Relaxed structures: P6/mmm YSi2(10-11) on Fm-3m SnF3(111)

6 cells of YSi2(10-11) on 4 of SnF3(111), with [10-1-2] along [11-2]; the film is strained by +0.7% and +0.1% in the plane and −0.1% along its normal. The learned potential PET-MAD placed the film on the substrate, for up to three pairs of terminations. DFT then relaxed up to 6 Å on each side of the interface, with the rest of the substrate held and the rest of the film rigid, and the same atoms of each slab alone.

The interface (96 F, 60 Si, 32 Sn and 30 Y atoms), relaxed in r2SCAN+rVV10:
218
Lattice="-9.2093 -5.317 0 6.1395 -10.634 0 0 0 44.8" pbc="T T F"
F 0.675 -10.2 7.023
F -2.395 -4.883 7.023
Sn -3.738 -9.293 7.116
Sn -6.808 -3.976 7.116
F -4.964 -11.362 7.518
F -8.034 -6.045 7.518
F -3.179 -14.395 7.718
F -6.249 -9.079 7.718
F -1.989 -10.432 7.872
F -5.059 -5.115 7.872
F -0.202 -12.652 8.075
F -3.272 -7.335 8.075
Sn -0.133 -10.715 8.671
Sn -3.203 -5.398 8.671
F 4.522 -11.496 8.844
F 1.452 -6.179 8.844
Sn -2.979 -15.895 8.992
Sn -6.048 -10.578 8.992
F -4.211 -9.594 9.193
F -7.28 -4.277 9.193
F -0.217 -8.85 9.387
F -3.287 -3.533 9.387
F 1.586 -11.107 9.595
F -1.484 -5.79 9.595
F -1.016 -11.29 10.315
F 3.814 -6.606 10.253
F -4.086 -5.973 10.315
F 0.744 -1.289 10.253
F -3.6 -14.799 10.496
F -6.67 -9.482 10.496
Sn 3.073 -12.359 10.836
Sn 0.003 -7.042 10.836
Sn -3.121 -12.475 10.971
Sn -6.191 -7.158 10.971
F -1.402 -13.369 12.306
F -3.07 -10.481 12.306
F 3.07 -10.481 12.306
F -4.472 -8.052 12.306
F -1.667 -8.052 12.306
F 1.668 -8.052 12.306
F 4.472 -8.052 12.306
F -6.139 -5.164 12.306
F 0 -5.164 12.306
F -4.737 -2.735 12.306
F -1.402 -2.735 12.306
F 1.402 -2.735 12.306
Sn -3.07 -8.862 13.451
Sn 3.07 -8.862 13.451
Sn -6.139 -3.545 13.451
Sn 0 -3.545 13.451
F 0 -12.559 14.596
F -4.472 -9.671 14.596
F -1.667 -9.671 14.596
F 1.668 -9.671 14.596
F 4.472 -9.671 14.596
F -3.07 -7.242 14.596
F 3.07 -7.242 14.596
F -7.542 -4.354 14.596
F -4.737 -4.354 14.596
F -1.402 -4.354 14.596
F 1.402 -4.354 14.596
F 0 -1.925 14.596
Sn 0 -10.634 15.957
Sn -3.07 -5.317 15.957
Sn 3.07 -5.317 15.957
Sn 0 0 15.957
F -3.07 -14.025 17.319
F -4.472 -11.597 17.319
F -1.667 -11.597 17.319
F 1.667 -11.597 17.319
F -6.139 -8.709 17.319
F 0 -8.709 17.319
F -7.542 -6.28 17.319
F -4.737 -6.28 17.319
F -1.402 -6.28 17.319
F 1.402 -6.28 17.319
F -3.07 -3.392 17.319
F -1.668 -0.963 17.319
Sn -3.07 -12.406 18.463
Sn -6.139 -7.089 18.463
Sn 0 -7.089 18.463
Sn -3.07 -1.772 18.463
F -4.472 -13.216 19.608
F -1.667 -13.216 19.608
F -3.07 -10.787 19.608
F 3.07 -10.787 19.608
F -7.542 -7.899 19.608
F -4.737 -7.899 19.608
F -1.402 -7.899 19.608
F 1.402 -7.899 19.608
F -6.139 -5.47 19.608
F 0 -5.47 19.608
F -4.472 -2.582 19.608
F -1.667 -2.582 19.608
F -8.524 -5.506 20.803
Sn 0.029 -14.137 20.873
Sn -2.93 -8.818 20.933
F 2.455 -4.691 20.899
Sn 3.071 -8.842 20.979
Sn 0.196 -3.619 21.005
F 0.448 -11.917 21.548
F -0.749 -9.232 21.643
F -2.5 -6.671 21.708
F -3.993 -4.258 21.699
F -4.718 -11.677 22.103
F 4.302 -10.464 22.125
F 1.862 -7.111 22.274
F -2.754 -13.947 22.414
Sn -3.009 -15.875 22.608
F 1.742 -9.809 22.698
Sn 2.86 -5.473 22.663
F -0.038 -1.872 22.835
F -1.856 -11.312 22.855
Sn -0.036 -10.572 22.903
F -4.857 -6.488 22.938
F -1.524 -4.4 23.008
Sn -3.165 -5.394 23.074
F 1.207 -4.516 23.143
F -5.257 -9.193 23.206
F -7.266 -5.304 23.361
Sn -6.49 -7.338 24.083
F 0.524 -11.737 24.421
Sn -3.174 -12.457 24.527
F 5.589 -10.266 24.512
F -0.55 -9.48 24.493
F -2.56 -6.69 24.48
F -4.028 -4.25 24.477
F 3.076 -6.117 24.555
Si -1.199 -13.614 26.197
Si -3.165 -10.186 26.22
Si 2.499 -9.217 26.233
Si -1.611 -2.182 26.233
Si 0.391 -5.66 26.262
Si -5.24 -6.595 26.379
Y -0.208 -10.764 26.461
Y 5.392 -9.909 26.733
Y -2.297 -7.255 26.703
Y -4.355 -3.71 26.701
Y 3.345 -6.361 26.769
Y 1.246 -2.848 26.947
Si 2.73 -11.461 26.992
Si -4.97 -8.848 27.038
Si 0.688 -7.882 27.035
Si -7.056 -5.22 27.027
Si -1.435 -4.388 27.065
Si -2.836 -12.282 27.312
Si 1.466 -12.142 28.876
Si -0.567 -8.631 28.89
Si -8.21 -5.956 28.949
Si -4.201 -13.075 29.016
Si -6.189 -9.466 28.966
Si -2.65 -5.081 28.963
Y -1.172 -13.686 29.4
Y -3.219 -10.133 29.407
Y 2.392 -9.265 29.407
Y -5.291 -6.605 29.41
Y 0.338 -5.718 29.408
Y -1.709 -2.177 29.397
Si -0.244 -10.79 29.711
Si 5.395 -9.942 29.743
Si -2.275 -7.268 29.716
Si -4.355 -3.665 29.716
Si 3.318 -6.326 29.757
Si 1.291 -2.804 29.792
Si -1.534 -11.512 31.543
Si 4.094 -10.625 31.543
Si -3.58 -7.967 31.543
Si 2.048 -7.081 31.543
Si -5.627 -4.422 31.543
Si 0.001 -3.536 31.543
Y -4.171 -13.035 31.981
Y 1.457 -12.149 31.981
Y -6.217 -9.491 31.981
Y -0.59 -8.604 31.981
Y -8.264 -5.946 31.981
Y -2.636 -5.06 31.981
Si -1.187 -13.674 32.414
Si -3.233 -10.13 32.414
Si 2.394 -9.243 32.414
Si -5.28 -6.585 32.414
Si 0.348 -5.699 32.414
Si -1.699 -2.154 32.414
Si -2.563 -14.466 34.152
Si -4.61 -10.921 34.152
Si 1.018 -10.035 34.152
Si -6.656 -7.376 34.152
Si -1.028 -6.49 34.152
Si -3.075 -2.945 34.152
Y -1.608 -11.552 34.586
Y 4.02 -10.665 34.586
Y -3.655 -8.007 34.586
Y 1.973 -7.121 34.586
Y -5.701 -4.462 34.586
Y -0.074 -3.576 34.586
Si -4.292 -13.1 34.994
Si 1.336 -12.214 34.994
Si -6.339 -9.555 34.994
Si -0.711 -8.669 34.994
Si -8.385 -6.011 34.994
Si -2.757 -5.125 34.994
Si 0.163 -12.887 36.954
Si -1.883 -9.342 36.954
Si 3.744 -8.456 36.954
Si -3.93 -5.798 36.954
Si 1.698 -4.912 36.954
Si -0.349 -1.367 36.954
Y -2.493 -14.416 37.059
Y -4.539 -10.871 37.059
Y 1.089 -9.985 37.059
Y -6.586 -7.326 37.059
Y -0.958 -6.44 37.059
Y -3.004 -2.896 37.059
Si -1.65 -11.568 37.755
Si 3.978 -10.682 37.755
Si -3.696 -8.024 37.755
Si 1.931 -7.137 37.755
Si -5.743 -4.479 37.755
Si -0.115 -3.593 37.755

The strained slab of P6/mmm YSi2(10-11) alone (60 Si and 30 Y atoms), relaxed in r2SCAN+rVV10:
90
Lattice="-9.2093 -5.317 0 6.1395 -10.634 0 0 0 25.6" pbc="T T F"
Si -1.137 -13.655 7.035
Si -3.184 -10.11 7.035
Si 2.444 -9.224 7.035
Si -5.23 -6.566 7.035
Si 0.398 -5.68 7.035
Si -1.649 -2.135 7.035
Y -0.305 -10.812 7.713
Y 5.323 -9.926 7.713
Y -2.352 -7.267 7.713
Y 3.276 -6.381 7.713
Y -4.398 -3.723 7.713
Y 1.23 -2.837 7.713
Si -3 -12.368 7.778
Si 2.628 -11.482 7.778
Si -5.047 -8.823 7.778
Si 0.581 -7.937 7.778
Si -7.093 -5.278 7.778
Si -1.465 -4.392 7.778
Si -4.135 -13.024 9.783
Si 1.493 -12.138 9.783
Si -6.182 -9.48 9.783
Si -0.554 -8.593 9.783
Si -8.229 -5.935 9.782
Si -2.6 -5.049 9.782
Y -1.201 -13.694 10.21
Y -3.248 -10.149 10.21
Y 2.38 -9.263 10.21
Y -5.294 -6.604 10.21
Y 0.333 -5.718 10.21
Y -1.713 -2.174 10.21
Si -0.271 -10.793 10.574
Si 5.357 -9.907 10.574
Si -2.317 -7.248 10.574
Si 3.311 -6.362 10.574
Si -4.364 -3.704 10.574
Si 1.264 -2.818 10.574
Si -1.564 -11.54 12.363
Si 4.064 -10.654 12.363
Si -3.611 -7.995 12.363
Si 2.017 -7.109 12.363
Si -5.657 -4.451 12.363
Si -0.029 -3.565 12.363
Y -4.201 -13.064 12.801
Y 1.427 -12.177 12.801
Y -6.248 -9.519 12.801
Y -0.62 -8.633 12.801
Y -8.294 -5.974 12.801
Y -2.666 -5.088 12.801
Si -1.217 -13.703 13.235
Si -3.264 -10.158 13.235
Si 2.364 -9.272 13.235
Si -5.31 -6.613 13.235
Si 0.318 -5.727 13.235
Si -1.729 -2.183 13.235
Si -2.594 -14.494 14.973
Si -4.64 -10.949 14.973
Si 0.988 -10.063 14.973
Si -6.687 -7.405 14.973
Si -1.059 -6.519 14.973
Si -3.105 -2.974 14.973
Y -1.639 -11.58 15.406
Y 3.989 -10.694 15.406
Y -3.685 -8.035 15.406
Y 1.943 -7.149 15.406
Y -5.732 -4.491 15.406
Y -0.104 -3.605 15.406
Si -4.323 -13.128 15.814
Si 1.305 -12.242 15.814
Si -6.369 -9.584 15.814
Si -0.741 -8.698 15.814
Si -8.416 -6.039 15.814
Si -2.788 -5.153 15.814
Si 0.133 -12.915 17.775
Si -1.914 -9.371 17.775
Si 3.714 -8.485 17.775
Si -3.96 -5.826 17.775
Si 1.668 -4.94 17.775
Si -0.379 -1.395 17.775
Y -2.523 -14.444 17.879
Y -4.569 -10.899 17.879
Y 1.058 -10.013 17.879
Y -6.616 -7.355 17.879
Y -0.988 -6.469 17.879
Y -3.035 -2.924 17.879
Si -1.68 -11.597 18.575
Si 3.948 -10.71 18.575
Si -3.727 -8.052 18.575
Si 1.901 -7.166 18.575
Si -5.773 -4.507 18.575
Si -0.146 -3.621 18.575
